Relaxed structures from a DFT study of the fcc Cu(111) / about 10 Å of melt-quenched W2C / fcc Cu(111) junction

They can include metastable forms and reference structures, such as a clean host or a free molecule. Learned potentials proposed many of the starting structures, and made any amorphous part.

The stack (C20Cu140W40), relaxed in r2SCAN under constraints:
200
Lattice="8.7585 0 0 2.1896 8.8493 0 0 0 42" pbc="T T F"
Cu 2.92 0 6.5
Cu 7.299 0 6.5
Cu 0.73 1.264 6.5
Cu 5.109 1.264 6.5
Cu 2.92 2.528 6.5
Cu 7.299 2.528 6.5
Cu 5.109 3.793 6.5
Cu 9.488 3.793 6.5
Cu 2.92 5.057 6.5
Cu 7.299 5.057 6.5
Cu 5.109 6.321 6.5
Cu 9.488 6.321 6.5
Cu 2.92 7.585 6.5
Cu 7.299 7.585 6.5
Cu 1.46 0 8.564
Cu 5.839 0 8.564
Cu 3.649 1.264 8.564
Cu 8.029 1.264 8.564
Cu 1.46 2.528 8.564
Cu 5.839 2.528 8.564
Cu 3.649 3.793 8.564
Cu 8.029 3.793 8.564
Cu 1.46 5.057 8.564
Cu 5.839 5.057 8.564
Cu 3.649 6.321 8.564
Cu 8.029 6.321 8.564
Cu 5.839 7.585 8.564
Cu 10.218 7.585 8.564
Cu 4.373 0.023 10.649
Cu 2.189 1.255 10.608
Cu 6.568 1.271 10.646
Cu 4.396 2.536 10.601
Cu 8.754 2.524 10.61
Cu 2.192 3.79 10.598
Cu 6.577 3.801 10.628
Cu 4.387 5.065 10.628
Cu 8.754 5.073 10.605
Cu 2.185 6.319 10.612
Cu 6.561 6.332 10.626
Cu 8.744 7.594 10.64
Cu 10.93 8.825 10.611
Cu 4.384 7.603 10.659
Cu 0.7 1.192 12.614
Cu 2.966 2.507 12.608
Cu 9.476 3.821 12.624
Cu 7.278 0.008 12.723
Cu 5.105 1.309 12.733
Cu 7.311 2.54 12.725
Cu 5.132 3.785 12.694
Cu 2.916 5.025 12.655
Cu 7.307 5.081 12.678
Cu 5.102 6.334 12.725
Cu 9.48 6.345 12.695
Cu 2.9 7.539 12.7
Cu 7.251 7.597 12.696
Cu 2.942 0.031 12.803
Cu 1.526 2.448 14.453
Cu 5.726 0.024 14.688
Cu 3.674 3.719 14.717
Cu 5.85 4.985 14.723
Cu 1.454 5.144 14.725
Cu 3.661 6.191 14.723
Cu 3.63 8.712 14.738
Cu 8.031 1.266 14.831
Cu 8.044 3.921 14.766
Cu 8.024 6.387 14.768
Cu 10.154 7.667 14.866
Cu 5.904 2.507 14.962
Cu 5.755 7.54 15.017
Cu 3.64 1.253 15.107
C 9.055 2.627 15.903
C 2.587 5.47 16.456
W 1.89 3.565 16.858
W 6.766 0.34 16.994
W 6.607 5.839 16.999
W 1.126 0.949 17.065
C 3.047 1.828 17.083
W 3.671 7.154 17.115
W 4.754 3.092 17.224
W 7.678 2.926 17.284
W 9.582 6.393 17.266
C 7.807 7.525 17.329
W 6.189 8.838 17.618
C 4.92 5.119 17.813
C 10.674 8.167 17.861
C 7.99 4.841 18.113
W 3.137 4.878 18.749
W 8.123 1.006 19.296
W 5.713 1.76 19.26
W 2.902 2.188 19.292
W 5.115 6.762 19.266
W 7.829 6.659 19.383
W 9.267 3.961 19.509
W 6.226 4.35 19.47
W 1.646 0.042 19.635
W 1.755 7.036 19.78
C 8.834 8.581 20.251
C 7.49 2.779 20.414
C 2.709 3.856 20.564
W 6.668 8.769 20.602
C 8.989 5.566 20.813
C 4.603 7.657 21.17
W 3.849 5.566 21.294
W 0.637 2.079 21.506
W 4.52 2.828 21.557
C 5.667 4.649 21.685
W 6.9 1.207 21.942
W 7.659 4.185 22.013
W 8.79 7.262 22.062
W 1.564 4.763 22.157
W 2.726 8.052 22.24
W 2.705 0.729 22.326
W 6.121 6.72 22.255
C 1.831 2.673 23.107
C 5.493 2.325 23.337
W 4.991 0.255 23.613
W 5.393 4.512 23.828
C 9.615 6.08 23.823
W 3.52 2.452 24.335
C 7.374 4.158 24.32
W 0.942 1.148 24.425
W 2.889 5.873 24.356
W 7.644 6.21 24.416
W 7.184 2.144 24.536
W 9.403 3.944 24.485
W 5.071 7.601 24.486
C 3.006 7.929 24.512
W 9.735 8.169 24.5
C 3.778 4.283 25.275
C 7.327 7.975 25.345
Cu 4.297 0.649 26.317
Cu 6.669 4.326 26.528
Cu 2.162 1.828 26.65
Cu 2.218 4.344 26.633
Cu 4.437 5.677 26.597
Cu 8.577 0.544 26.773
Cu 8.755 2.959 26.796
Cu 4.444 3.127 26.78
Cu 8.829 5.531 26.791
Cu 2.146 6.887 26.788
Cu 6.498 6.877 26.813
Cu 4.271 8.24 26.848
Cu 6.46 1.78 26.912
Cu 8.659 8.079 26.875
Cu 3.636 1.787 28.724
Cu 1.398 0.587 28.827
Cu 1.454 3.08 28.798
Cu 3.623 4.345 28.801
Cu 7.996 4.306 28.801
Cu 1.454 5.579 28.836
Cu 5.813 5.557 28.759
Cu 3.642 6.853 28.805
Cu 5.808 8.143 28.816
Cu 10.178 8.106 28.85
Cu 5.77 0.509 28.881
Cu 7.979 1.796 28.894
Cu 5.81 3.085 28.851
Cu 7.988 6.812 28.879
Cu 2.894 0.546 30.868
Cu 7.267 0.527 30.909
Cu 0.707 1.812 30.903
Cu 5.071 1.807 30.891
Cu 2.895 3.062 30.865
Cu 7.265 3.073 30.905
Cu 5.071 4.339 30.887
Cu 9.457 4.328 30.887
Cu 2.896 5.599 30.887
Cu 7.257 5.575 30.892
Cu 9.46 6.847 30.908
Cu 5.087 6.853 30.869
Cu 2.899 8.124 30.884
Cu 7.26 8.109 30.909
Cu 4.351 0.532 32.949
Cu 8.73 0.532 32.949
Cu 2.161 1.796 32.949
Cu 6.54 1.796 32.949
Cu 4.351 3.06 32.949
Cu 8.73 3.06 32.949
Cu 2.161 4.324 32.949
Cu 6.54 4.324 32.949
Cu 4.351 5.588 32.949
Cu 8.73 5.588 32.949
Cu 2.161 6.853 32.949
Cu 6.54 6.853 32.949
Cu 4.351 8.117 32.949
Cu 8.73 8.117 32.949
Cu 1.431 0.532 35.013
Cu 5.81 0.532 35.013
Cu 3.621 1.796 35.013
Cu 8 1.796 35.013
Cu 1.431 3.06 35.013
Cu 5.81 3.06 35.013
Cu 3.621 4.324 35.013
Cu 8 4.324 35.013
Cu 1.431 5.588 35.013
Cu 5.81 5.588 35.013
Cu 3.621 6.853 35.013
Cu 8 6.853 35.013
Cu 5.81 8.117 35.013
Cu 10.19 8.117 35.013

The stack (C20Cu140W40), relaxed in r2SCAN under constraints:
200
Lattice="8.7585 0 0 2.1896 8.8493 0 0 0 42" pbc="T T F"
Cu 2.92 0 6.5
Cu 7.299 0 6.5
Cu 0.73 1.264 6.5
Cu 5.109 1.264 6.5
Cu 2.92 2.528 6.5
Cu 7.299 2.528 6.5
Cu 5.109 3.793 6.5
Cu 9.488 3.793 6.5
Cu 2.92 5.057 6.5
Cu 7.299 5.057 6.5
Cu 5.109 6.321 6.5
Cu 9.488 6.321 6.5
Cu 2.92 7.585 6.5
Cu 7.299 7.585 6.5
Cu 1.46 0 8.564
Cu 5.839 0 8.564
Cu 3.649 1.264 8.564
Cu 8.029 1.264 8.564
Cu 1.46 2.528 8.564
Cu 5.839 2.528 8.564
Cu 3.649 3.793 8.564
Cu 8.029 3.793 8.564
Cu 1.46 5.057 8.564
Cu 5.839 5.057 8.564
Cu 3.649 6.321 8.564
Cu 8.029 6.321 8.564
Cu 5.839 7.585 8.564
Cu 10.218 7.585 8.564
Cu 4.383 0.006 10.626
Cu 2.18 1.259 10.62
Cu 6.571 1.278 10.645
Cu 4.366 2.513 10.593
Cu 8.767 2.534 10.636
Cu 2.18 3.792 10.627
Cu 6.581 3.797 10.612
Cu 4.369 5.059 10.6
Cu 8.772 5.06 10.631
Cu 2.184 6.332 10.631
Cu 6.577 6.325 10.613
Cu 4.379 7.585 10.619
Cu 8.759 7.594 10.626
Cu 8.752 0.008 10.652
Cu 5.097 3.748 12.588
Cu 5.104 6.294 12.649
Cu 7.276 0.017 12.724
Cu 0.737 1.275 12.724
Cu 5.104 1.277 12.705
Cu 2.904 2.51 12.666
Cu 7.332 2.569 12.718
Cu 2.913 5.044 12.677
Cu 7.334 5.058 12.672
Cu 9.479 6.338 12.704
Cu 2.929 7.572 12.71
Cu 7.277 7.592 12.687
Cu 5.106 8.833 12.687
Cu 9.491 3.806 12.755
Cu 5.826 4.935 14.565
Cu 3.712 3.739 14.687
Cu 1.527 0.019 14.783
Cu 5.723 0.026 14.803
Cu 3.616 1.237 14.762
Cu 8.011 1.381 14.782
Cu 5.928 2.539 14.762
Cu 1.53 2.614 14.818
Cu 1.5 5.137 14.8
Cu 3.685 6.212 14.801
Cu 7.973 6.357 14.762
Cu 5.744 7.493 14.772
Cu 10.188 7.564 14.751
Cu 8.067 3.89 15.011
C 8.722 0.062 15.997
C 7.549 7.297 16.621
W 4.575 2.428 16.906
C 9.288 3.588 16.903
W 6.119 5.736 16.895
W 2.632 4.148 17.032
W 3.101 7.384 17.054
W 6.054 8.706 17.133
W 9.14 8.726 17.126
W 0.889 1.491 17.154
W 8.901 5.662 17.179
W 7.171 3.134 17.506
C 4.02 5.5 17.828
C 10.099 7.266 18.165
C 2.077 0.048 18.34
C 7.75 1.382 18.507
W 5.034 6.932 18.966
W 5.469 1.031 19.147
W 2.86 2.041 19.135
W 9.533 3.544 19.172
W 4.827 4.027 19.165
W 2.39 5.865 19.254
W 0.245 0.084 19.544
W 7.358 5.113 19.491
W 8.609 7.36 19.643
C 9.38 5.348 20.293
W 7.274 2.437 20.396
C 5.723 5.715 20.478
C 7.277 8.614 20.831
W 5.149 8.846 20.834
W 2.688 3.982 21.313
W 4.013 6.352 21.393
W 1.004 1.75 21.532
W 4.598 2.11 21.54
W 6.904 0.174 21.85
W 10.089 6.477 21.914
W 8.63 4.287 21.975
W 5.918 4.359 21.984
W 7.003 6.889 22.097
C 5.183 7.866 22.685
W 3.056 8.247 23.015
C 3.334 3.14 23.118
C 5.317 1.248 23.222
W 7.319 2.226 23.454
W 3.139 1.003 23.644
C 9.67 5.225 23.612
C 7.671 0.088 23.845
W 3.228 5.288 23.874
W 1.402 3.197 24.033
C 5.404 5.112 23.959
C 7.603 6.901 24.213
W 5.014 3.126 24.35
W 7.463 4.854 24.451
W 5.392 7.087 24.614
W 9.896 6.932 24.709
W 7.83 8.8 24.696
C 3.276 7.25 24.967
W 0.319 0.96 25.182
C 8.287 2.902 25.244
C 2.231 1.63 25.388
Cu 4.093 1.575 26.345
Cu 6.278 2.917 26.628
Cu 4.055 4.19 26.72
Cu 8.507 4.197 26.838
Cu 1.881 5.442 26.849
Cu 6.219 5.429 26.848
Cu 3.995 6.777 26.843
Cu 1.956 2.911 26.926
Cu 8.423 6.703 26.878
Cu 6.27 7.952 26.945
Cu 1.951 0.418 27.116
Cu 6.247 0.438 27.083
Cu 10.587 8.069 27.065
Cu 8.327 1.775 27.343
Cu 4.784 2.894 28.773
Cu 6.997 4.136 28.895
Cu 2.633 4.206 28.941
Cu 4.781 5.432 28.907
Cu 4.721 0.387 29.002
Cu 9.178 5.46 28.951
Cu 2.599 6.708 29.001
Cu 6.973 6.671 28.993
Cu 4.784 7.933 29.034
Cu 0.417 0.391 29.124
Cu 2.629 1.683 29.052
Cu 9.238 3.002 29.112
Cu 9.127 7.968 29.076
Cu 6.89 1.668 29.171
Cu 3.34 2.937 31.045
Cu 5.522 4.158 30.985
Cu 7.711 5.424 31.044
Cu 3.3 0.373 31.088
Cu 7.69 0.38 31.122
Cu 1.142 1.665 31.112
Cu 5.459 1.652 31.099
Cu 7.713 2.929 31.105
Cu 1.164 4.218 31.098
Cu 3.344 5.443 31.054
Cu 5.516 6.678 31.069
Cu 9.895 6.701 31.074
Cu 3.324 7.953 31.105
Cu 7.674 7.965 31.085
Cu 1.862 0.388 33.138
Cu 6.241 0.388 33.138
Cu 4.051 1.652 33.138
Cu 8.431 1.652 33.138
Cu 1.862 2.916 33.138
Cu 6.241 2.916 33.138
Cu 4.051 4.181 33.138
Cu 8.431 4.181 33.138
Cu 1.862 5.445 33.138
Cu 6.241 5.445 33.138
Cu 4.051 6.709 33.138
Cu 8.431 6.709 33.138
Cu 6.241 7.973 33.138
Cu 10.62 7.973 33.138
Cu 0.402 0.388 35.202
Cu 4.781 0.388 35.202
Cu 2.592 1.652 35.202
Cu 6.971 1.652 35.202
Cu 4.781 2.916 35.202
Cu 9.16 2.916 35.202
Cu 2.592 4.181 35.202
Cu 6.971 4.181 35.202
Cu 4.781 5.445 35.202
Cu 9.16 5.445 35.202
Cu 2.592 6.709 35.202
Cu 6.971 6.709 35.202
Cu 4.781 7.973 35.202
Cu 9.16 7.973 35.202

The stack (C20Cu140W40), relaxed in r2SCAN under constraints:
200
Lattice="8.7585 0 0 2.1896 8.8493 0 0 0 42" pbc="T T F"
Cu 2.92 0 6.5
Cu 7.299 0 6.5
Cu 0.73 1.264 6.5
Cu 5.109 1.264 6.5
Cu 2.92 2.528 6.5
Cu 7.299 2.528 6.5
Cu 5.109 3.793 6.5
Cu 9.488 3.793 6.5
Cu 2.92 5.057 6.5
Cu 7.299 5.057 6.5
Cu 5.109 6.321 6.5
Cu 9.488 6.321 6.5
Cu 2.92 7.585 6.5
Cu 7.299 7.585 6.5
Cu 1.46 0 8.564
Cu 5.839 0 8.564
Cu 3.649 1.264 8.564
Cu 8.029 1.264 8.564
Cu 1.46 2.528 8.564
Cu 5.839 2.528 8.564
Cu 3.649 3.793 8.564
Cu 8.029 3.793 8.564
Cu 1.46 5.057 8.564
Cu 5.839 5.057 8.564
Cu 3.649 6.321 8.564
Cu 8.029 6.321 8.564
Cu 5.839 7.585 8.564
Cu 10.218 7.585 8.564
Cu 2.189 1.234 10.563
Cu 4.421 2.529 10.625
Cu 8.744 2.556 10.582
Cu 2.19 3.787 10.591
Cu 6.583 3.821 10.64
Cu 4.383 5.059 10.626
Cu 8.751 5.088 10.644
Cu 2.162 6.308 10.61
Cu 4.381 7.577 10.606
Cu 10.923 8.829 10.586
Cu 4.404 0.011 10.666
Cu 6.578 1.276 10.668
Cu 6.574 6.346 10.65
Cu 8.754 7.587 10.69
Cu 0.668 1.272 12.525
Cu 2.928 2.452 12.544
Cu 2.898 5.05 12.639
Cu 2.881 7.542 12.609
Cu 7.297 2.568 12.723
Cu 5.161 3.805 12.704
Cu 9.485 3.83 12.651
Cu 5.122 6.323 12.705
Cu 5.113 8.821 12.663
Cu 5.153 1.283 12.829
Cu 7.306 5.103 12.756
Cu 9.48 6.3 12.835
Cu 7.309 7.588 12.834
Cu 9.488 8.844 12.761
Cu 1.308 0.023 14.489
Cu 1.455 2.494 14.492
Cu 3.599 3.671 14.489
Cu 3.599 6.324 14.687
Cu 3.632 1.232 14.77
Cu 7.949 1.36 14.77
Cu 8.072 3.827 14.765
Cu 10.201 7.55 14.848
Cu 5.863 5.046 14.893
Cu 5.793 7.64 14.87
Cu 8.088 8.838 14.955
Cu 1.547 5.007 15.054
Cu 8.055 6.272 15.054
Cu 5.777 2.567 15.276
C 0.772 1.34 16.054
C 4.631 6.681 16.328
W 3.892 4.567 16.751
W 2.18 0.054 16.872
C 8.35 7.964 16.871
W 1.336 3.108 16.994
W 4.733 0.791 17.151
W 7.18 3.973 17.212
W 6.498 6.485 17.245
W 7.891 0.63 17.326
W 9.715 6.367 17.372
C 5.214 2.87 17.501
C 2.425 7.999 17.969
C 9.097 4.468 18.195
W 3.882 6.641 18.292
W 3.29 2.507 18.624
C 5.645 8.243 18.609
W 5.331 4.431 19.029
W 7.917 8.026 18.975
W 6.316 1.958 19.351
W 8.846 2.679 19.384
W 1.452 0.372 19.493
W 2.185 4.77 19.544
W 8.02 5.424 19.692
W 10.299 7.378 19.856
C 3.952 5.629 20.221
W 4.039 0.73 20.41
W 5.675 6.877 20.378
C 6.385 0.384 20.64
C 6.331 4.844 20.844
C 3.013 8.1 21.104
W 4.382 3.671 21.413
W 1.759 2.544 21.464
W 7.558 3.372 21.743
W 8.227 0.677 21.887
W 8.244 7.682 21.903
W 9.551 5.284 22.036
W 3.223 6.193 22.061
C 3.565 1.759 22.241
C 6.176 7.725 22.233
W 2.211 0.015 22.4
W 5.611 1.523 22.468
W 6.572 5.644 22.781
C 10.066 7.18 22.827
C 9.608 3.484 23.046
C 4.452 4.877 23.167
C 7.433 2.197 23.523
W 2.577 4.227 24.082
W 0.83 1.714 24.237
W 5.576 3.488 24.192
W 2.492 7.945 24.312
W 6.597 8.05 24.252
W 3.544 1.709 24.441
W 8.183 4.033 24.508
W 8.922 6.535 24.522
W 6.802 0.574 24.596
C 4.508 8.65 24.581
W 4.572 6.312 24.691
C 6.812 5.937 25.009
C 2.453 5.962 25.233
Cu 3.966 3.284 26.531
Cu 6.122 2.015 26.614
Cu 1.605 4.502 26.554
Cu 6.098 4.518 26.578
Cu 4.039 8.363 26.62
Cu 8.394 0.658 26.659
Cu 1.861 2.028 26.689
Cu 4.068 0.67 26.758
Cu 8.352 3.058 26.818
Cu 6.107 6.972 26.802
Cu 10.428 7.039 26.774
Cu 8.292 8.207 26.772
Cu 8.24 5.639 26.857
Cu 3.784 5.716 26.958
Cu 6.876 0.726 28.737
Cu 2.516 3.273 28.73
Cu 2.51 0.714 28.765
Cu 9.105 1.922 28.828
Cu 4.681 1.997 28.763
Cu 6.856 3.243 28.77
Cu 9.053 4.445 28.827
Cu 4.696 4.482 28.808
Cu 4.66 7.047 28.821
Cu 9.028 7.01 28.836
Cu 2.509 8.279 28.772
Cu 6.862 8.284 28.838
Cu 2.409 5.747 28.891
Cu 6.842 5.75 28.866
Cu 3.218 1.962 30.843
Cu 7.602 1.961 30.849
Cu 9.785 8.292 30.846
Cu 1.035 0.682 30.871
Cu 5.413 0.703 30.852
Cu 1.046 3.218 30.867
Cu 5.412 3.22 30.866
Cu 3.219 4.48 30.877
Cu 7.59 4.48 30.88
Cu 9.759 5.746 30.905
Cu 5.389 5.754 30.886
Cu 3.208 7.016 30.881
Cu 7.588 7.024 30.896
Cu 5.398 8.287 30.88
Cu 3.944 0.7 32.93
Cu 8.323 0.7 32.93
Cu 1.754 1.964 32.93
Cu 6.134 1.964 32.93
Cu 3.944 3.228 32.93
Cu 8.323 3.228 32.93
Cu 1.754 4.492 32.93
Cu 6.134 4.492 32.93
Cu 3.944 5.757 32.93
Cu 8.323 5.757 32.93
Cu 1.754 7.021 32.93
Cu 6.134 7.021 32.93
Cu 3.944 8.285 32.93
Cu 8.323 8.285 32.93
Cu 2.484 0.7 34.995
Cu 6.863 0.7 34.995
Cu 4.674 1.964 34.995
Cu 9.053 1.964 34.995
Cu 2.484 3.228 34.995
Cu 6.863 3.228 34.995
Cu 4.674 4.492 34.995
Cu 9.053 4.492 34.995
Cu 2.484 5.757 34.995
Cu 6.863 5.757 34.995
Cu 4.674 7.021 34.995
Cu 9.053 7.021 34.995
Cu 2.484 8.285 34.995
Cu 6.863 8.285 34.995

One of the parted halves (C20Cu84W40), relaxed in r2SCAN with the first 28 atoms held:
144
Lattice="8.7585 0 0 2.1896 8.8493 0 0 0 42" pbc="T T F"
Cu 2.92 0 6.5
Cu 7.299 0 6.5
Cu 0.73 1.264 6.5
Cu 5.109 1.264 6.5
Cu 2.92 2.528 6.5
Cu 7.299 2.528 6.5
Cu 5.109 3.793 6.5
Cu 9.488 3.793 6.5
Cu 2.92 5.057 6.5
Cu 7.299 5.057 6.5
Cu 5.109 6.321 6.5
Cu 9.488 6.321 6.5
Cu 2.92 7.585 6.5
Cu 7.299 7.585 6.5
Cu 1.46 0 8.564
Cu 5.839 0 8.564
Cu 3.649 1.264 8.564
Cu 8.029 1.264 8.564
Cu 1.46 2.528 8.564
Cu 5.839 2.528 8.564
Cu 3.649 3.793 8.564
Cu 8.029 3.793 8.564
Cu 1.46 5.057 8.564
Cu 5.839 5.057 8.564
Cu 3.649 6.321 8.564
Cu 8.029 6.321 8.564
Cu 5.839 7.585 8.564
Cu 10.218 7.585 8.564
Cu 4.374 0.023 10.648
Cu 2.19 1.256 10.609
Cu 6.569 1.272 10.645
Cu 4.398 2.536 10.6
Cu 8.756 2.524 10.61
Cu 2.195 3.793 10.598
Cu 6.579 3.802 10.627
Cu 4.388 5.066 10.628
Cu 8.757 5.075 10.603
Cu 2.188 6.32 10.614
Cu 6.562 6.333 10.627
Cu 8.746 7.595 10.64
Cu 10.932 8.826 10.612
Cu 4.386 7.604 10.661
Cu 0.704 1.194 12.616
Cu 2.97 2.51 12.606
Cu 9.481 3.822 12.621
Cu 7.283 0.01 12.72
Cu 5.108 1.31 12.731
Cu 7.313 2.541 12.725
Cu 5.134 3.785 12.689
Cu 2.921 5.029 12.661
Cu 7.311 5.083 12.674
Cu 5.103 6.335 12.726
Cu 9.482 6.346 12.695
Cu 2.904 7.54 12.705
Cu 7.253 7.598 12.696
Cu 2.944 0.034 12.803
Cu 1.533 2.453 14.452
Cu 5.736 0.028 14.682
Cu 3.682 3.721 14.723
Cu 5.857 4.981 14.709
Cu 1.459 5.149 14.726
Cu 3.671 6.192 14.742
Cu 3.637 8.716 14.745
Cu 8.041 1.27 14.837
Cu 8.051 3.918 14.758
Cu 8.028 6.387 14.77
Cu 10.161 7.67 14.857
Cu 5.909 2.507 14.962
Cu 5.761 7.545 15.005
Cu 3.646 1.254 15.109
C 9.068 2.636 15.906
C 2.588 5.475 16.456
W 1.899 3.565 16.86
W 6.771 0.341 16.995
W 6.578 5.841 16.985
W 1.137 0.952 17.077
C 3.056 1.831 17.091
W 3.674 7.154 17.145
W 4.763 3.081 17.234
W 7.676 2.924 17.275
W 9.58 6.406 17.251
C 7.796 7.528 17.274
W 6.189 8.833 17.626
C 4.899 5.108 17.817
C 10.666 8.168 17.852
C 7.958 4.85 18.09
W 3.124 4.876 18.779
W 8.137 1.014 19.295
W 5.716 1.712 19.283
W 2.966 2.189 19.309
W 7.834 6.666 19.338
W 5.121 6.754 19.272
W 9.26 4.01 19.458
W 6.218 4.345 19.465
W 1.679 0.059 19.643
W 1.766 7.056 19.797
C 8.863 8.597 20.295
C 7.471 2.778 20.417
C 2.794 3.827 20.613
W 6.675 8.692 20.663
C 8.93 5.573 20.811
C 4.663 7.671 21.162
W 3.894 5.535 21.328
W 0.686 2.155 21.419
W 4.651 2.761 21.612
C 5.713 4.724 21.67
W 7.032 1.183 22.014
W 7.654 4.2 21.987
W 1.553 4.793 22.14
W 8.747 7.244 22.064
W 2.762 8.077 22.231
W 2.732 0.847 22.277
W 5.799 6.883 22.724
C 1.777 2.772 23.101
C 5.596 2.286 23.426
W 5.046 0.268 23.613
W 5.452 4.389 23.819
C 9.635 6.072 23.815
W 0.692 1.255 24.179
C 7.428 4.124 24.239
W 3.021 6.021 24.184
W 3.475 2.444 24.307
W 9.403 4.009 24.512
W 7.609 6.27 24.514
W 9.705 8.125 24.484
C 2.985 8.043 24.568
W 7.057 2.153 24.902
W 5.046 8.241 24.851
C 3.863 4.389 25.167
C 7.536 8.086 25.459
Cu 4.759 5.831 26.235
Cu 4.649 0.855 26.314
Cu 2.254 1.699 26.424
Cu 2.384 4.316 26.396
Cu 4.854 3.255 26.497
Cu 6.976 4.491 26.468
Cu 8.794 0.588 26.738
Cu 9.134 5.676 26.741
Cu 2.45 6.987 26.671
Cu 8.983 3.044 26.852
Cu 6.683 7.006 26.894
Cu 8.915 8.217 26.951
Cu 6.736 1.944 27.331
Cu 4.494 8.204 27.328

One of the parted halves (Cu56), relaxed in r2SCAN with the first 28 atoms held:
56
Lattice="8.7585 0 0 2.1896 8.8493 0 0 0 42" pbc="T T F"
Cu 4.351 0.532 32.949
Cu 8.73 0.532 32.949
Cu 2.161 1.796 32.949
Cu 6.54 1.796 32.949
Cu 4.351 3.06 32.949
Cu 8.73 3.06 32.949
Cu 2.161 4.324 32.949
Cu 6.54 4.324 32.949
Cu 4.351 5.588 32.949
Cu 8.73 5.588 32.949
Cu 2.161 6.853 32.949
Cu 6.54 6.853 32.949
Cu 4.351 8.117 32.949
Cu 8.73 8.117 32.949
Cu 1.431 0.532 35.013
Cu 5.81 0.532 35.013
Cu 3.621 1.796 35.013
Cu 8 1.796 35.013
Cu 1.431 3.06 35.013
Cu 5.81 3.06 35.013
Cu 3.621 4.324 35.013
Cu 8 4.324 35.013
Cu 1.431 5.588 35.013
Cu 5.81 5.588 35.013
Cu 3.621 6.853 35.013
Cu 8 6.853 35.013
Cu 5.81 8.117 35.013
Cu 10.19 8.117 35.013
Cu 1.424 0.529 28.855
Cu 5.804 0.531 28.855
Cu 3.614 1.794 28.856
Cu 7.994 1.793 28.856
Cu 1.424 3.058 28.855
Cu 5.804 3.058 28.854
Cu 3.615 4.322 28.855
Cu 7.993 4.322 28.855
Cu 1.425 5.586 28.855
Cu 5.803 5.587 28.855
Cu 3.614 6.85 28.855
Cu 7.993 6.851 28.854
Cu 5.804 8.115 28.856
Cu 10.183 8.114 28.856
Cu 2.886 0.533 30.896
Cu 7.264 0.532 30.895
Cu 0.696 1.795 30.895
Cu 5.075 1.796 30.895
Cu 2.886 3.061 30.895
Cu 7.265 3.06 30.895
Cu 5.076 4.324 30.895
Cu 9.454 4.324 30.895
Cu 2.885 5.588 30.894
Cu 7.264 5.589 30.895
Cu 5.075 6.853 30.895
Cu 9.453 6.852 30.895
Cu 2.885 8.117 30.895
Cu 7.264 8.117 30.894
